Relaxed structures from a DFT study of PH2 adsorbed on Ni-terminated δ-Ni2Si(100) (axes b < a < c)

They can include metastable forms and reference structures, such as a clean host or a free molecule. Learned potentials proposed many of the starting structures, and made any amorphous part.

A slab (H2Ni48PSi24), relaxed in rev-vdW-DF2 with the first 32 atoms held:
75
Lattice="10.2355 0 0 -0.551 10.2207 0 0 0 22.5" pbc="T T F"
Ni 0.311 1.679 6
Ni 7.85 4.234 6
Ni 5.154 6.789 6
Ni 2.457 9.344 6
Ni 4.737 0.949 6.646
Ni 2.041 3.504 6.646
Ni 9.58 6.059 6.646
Ni 6.883 8.614 6.646
Si 9.008 0.055 6.872
Si 6.311 2.61 6.872
Si 3.615 5.165 6.872
Si 0.918 7.72 6.872
Si 2.542 1.332 7.232
Si -0.155 3.887 7.232
Si 7.384 6.443 7.232
Si 4.687 8.998 7.232
Ni 8.507 2.226 7.459
Ni 5.81 4.782 7.459
Ni 3.114 7.337 7.459
Ni 0.417 9.892 7.459
Ni 6.777 0.401 8.104
Ni 4.081 2.956 8.104
Ni 1.384 5.511 8.104
Ni 8.923 8.067 8.104
Ni 0.762 2.154 8.508
Ni 8.3 4.709 8.508
Ni 5.604 7.264 8.508
Ni 2.907 9.819 8.508
Ni 9.268 0.329 9.154
Ni 6.571 2.884 9.154
Ni 3.874 5.439 9.154
Ni 1.178 7.994 9.154
Si 4.997 1.223 9.348
Si 9.829 6.323 9.252
Si 2.305 3.773 9.356
Si 7.137 8.893 9.356
Si 8.729 2.459 9.797
Si 6.03 5.016 9.797
Si 3.343 7.574 9.785
Si 0.641 10.134 9.785
Ni 2.776 1.579 9.934
Ni 0.079 4.126 9.91
Ni 7.61 6.689 9.909
Ni 4.922 9.245 9.934
Ni 7.194 0.836 10.542
Ni 4.493 3.396 10.542
Ni 1.825 5.924 10.549
Ni 9.312 8.529 10.549
Ni 0.363 1.72 11.034
Ni 5.192 6.843 11.034
Ni 2.499 9.389 11.046
Ni 7.865 4.249 11.086
Ni 9.554 6.032 11.43
Ni 4.723 0.933 11.578
Ni 1.997 3.506 11.598
Ni 6.888 8.57 11.598
Si 0.902 7.704 11.964
Ni 8.495 2.156 12.229
Si -0.191 3.859 12.23
Ni 5.741 4.766 12.229
Si 7.357 6.405 12.23
Ni 3.104 7.301 12.237
Ni 0.382 9.881 12.237
Si 2.527 1.324 12.262
Si 6.256 2.552 12.28
Si 3.489 5.084 12.335
Si 4.68 8.982 12.262
Si 8.382 10.146 12.335
Ni 6.735 0.364 12.906
Ni 4.045 2.913 12.906
Ni 1.21 5.554 12.956
Ni 8.974 7.895 12.956
P -0.143 6.601 14.368
H 9.296 5.76 15.199
H 0.553 7.335 15.37

A slab (H2Ni48PSi24), relaxed in rev-vdW-DF2 with the first 32 atoms held:
75
Lattice="10.2355 0 0 -0.551 10.2207 0 0 0 22.5" pbc="T T F"
Ni 0.311 1.679 6
Ni 7.85 4.234 6
Ni 5.154 6.789 6
Ni 2.457 9.344 6
Ni 4.737 0.949 6.646
Ni 2.041 3.504 6.646
Ni 9.58 6.059 6.646
Ni 6.883 8.614 6.646
Si 9.008 0.055 6.872
Si 6.311 2.61 6.872
Si 3.615 5.165 6.872
Si 0.918 7.72 6.872
Si 2.542 1.332 7.232
Si -0.155 3.887 7.232
Si 7.384 6.443 7.232
Si 4.687 8.998 7.232
Ni 8.507 2.226 7.459
Ni 5.81 4.782 7.459
Ni 3.114 7.337 7.459
Ni 0.417 9.892 7.459
Ni 6.777 0.401 8.104
Ni 4.081 2.956 8.104
Ni 1.384 5.511 8.104
Ni 8.923 8.067 8.104
Ni 0.762 2.154 8.508
Ni 8.3 4.709 8.508
Ni 5.604 7.264 8.508
Ni 2.907 9.819 8.508
Ni 9.268 0.329 9.154
Ni 6.571 2.884 9.154
Ni 3.874 5.439 9.154
Ni 1.178 7.994 9.154
Si 4.996 1.219 9.336
Si 2.294 3.781 9.341
Si 9.84 6.334 9.346
Si 7.147 8.883 9.344
Si 8.738 2.467 9.774
Si 6.037 5.026 9.777
Si 3.338 7.571 9.79
Si 0.638 10.13 9.791
Ni 2.778 1.578 9.918
Ni 0.081 4.136 9.933
Ni 7.619 6.691 9.93
Ni 4.921 9.243 9.918
Ni 1.804 5.954 10.542
Ni 9.342 8.511 10.542
Ni 7.228 0.817 10.559
Ni 4.475 3.425 10.557
Ni 0.34 1.723 11.04
Ni 7.895 4.284 11.038
Ni 5.193 6.818 11.041
Ni 2.465 9.357 11.059
Ni 4.69 0.891 11.562
Ni 2.032 3.489 11.581
Ni 9.566 6.046 11.575
Ni 6.862 8.598 11.582
Si 6.296 2.601 11.908
Si 2.464 1.325 12.214
Ni 8.493 2.198 12.228
Ni 5.779 4.768 12.238
Ni 3.087 7.287 12.239
Si 4.675 8.925 12.221
Ni 0.363 9.868 12.241
Si -0.167 3.877 12.261
Si 3.538 5.073 12.312
Si 7.374 6.426 12.259
Si 0.854 7.658 12.289
Si 8.361 10.194 12.303
Ni 6.657 0.387 12.943
Ni 4.065 2.858 12.944
Ni 1.338 5.479 12.911
Ni 8.888 8.019 12.91
P 4.92 1.254 14.113
H 6.365 0.913 14.534
H 4.239 0.137 14.687

A slab (H2Ni48PSi24), relaxed in rev-vdW-DF2 with the first 32 atoms held:
75
Lattice="10.2355 0 0 -0.551 10.2207 0 0 0 22.5" pbc="T T F"
Ni 0.311 1.679 6
Ni 7.85 4.234 6
Ni 5.154 6.789 6
Ni 2.457 9.344 6
Ni 4.737 0.949 6.646
Ni 2.041 3.504 6.646
Ni 9.58 6.059 6.646
Ni 6.883 8.614 6.646
Si 9.008 0.055 6.872
Si 6.311 2.61 6.872
Si 3.615 5.165 6.872
Si 0.918 7.72 6.872
Si 2.542 1.332 7.232
Si -0.155 3.887 7.232
Si 7.384 6.443 7.232
Si 4.687 8.998 7.232
Ni 8.507 2.226 7.459
Ni 5.81 4.782 7.459
Ni 3.114 7.337 7.459
Ni 0.417 9.892 7.459
Ni 6.777 0.401 8.104
Ni 4.081 2.956 8.104
Ni 1.384 5.511 8.104
Ni 8.923 8.067 8.104
Ni 0.762 2.154 8.508
Ni 8.3 4.709 8.508
Ni 5.604 7.264 8.508
Ni 2.907 9.819 8.508
Ni 9.268 0.329 9.154
Ni 6.571 2.884 9.154
Ni 3.874 5.439 9.154
Ni 1.178 7.994 9.154
Si 2.292 3.77 9.263
Si 7.142 8.888 9.349
Si 5.004 1.22 9.363
Si 9.836 6.34 9.363
Si 8.729 2.463 9.792
Si 6.048 5.019 9.782
Si 3.339 7.587 9.782
Si 0.641 10.127 9.792
Ni 2.779 1.576 9.903
Ni 0.076 4.136 9.905
Ni 7.621 6.689 9.941
Ni 4.921 9.248 9.942
Ni 7.192 0.844 10.543
Ni 1.786 5.967 10.544
Ni 9.343 8.504 10.543
Ni 4.516 3.38 10.55
Ni 7.909 4.285 11.039
Ni 2.503 9.403 11.039
Ni 0.335 1.706 11.065
Ni 5.189 6.824 11.055
Ni 2.019 3.483 11.461
Ni 4.696 0.959 11.611
Ni 9.595 6.017 11.612
Ni 6.865 8.595 11.578
Si 3.589 5.135 12.004
Si 2.506 1.323 12.219
Ni 8.459 2.207 12.226
Si -0.159 3.85 12.229
Ni 5.815 4.743 12.215
Ni 3.074 7.335 12.212
Ni 0.399 9.844 12.226
Si 6.214 2.527 12.318
Si 7.381 6.431 12.269
Si 0.844 7.622 12.322
Si 4.674 8.989 12.27
Si 8.397 10.214 12.27
Ni 6.748 0.356 12.91
Ni 8.882 8.037 12.91
Ni 3.96 3.002 12.973
Ni 1.435 5.401 12.97
P 2.88 4.551 14.39
H 3.386 3.108 14.564
H 4.004 5.235 14.943
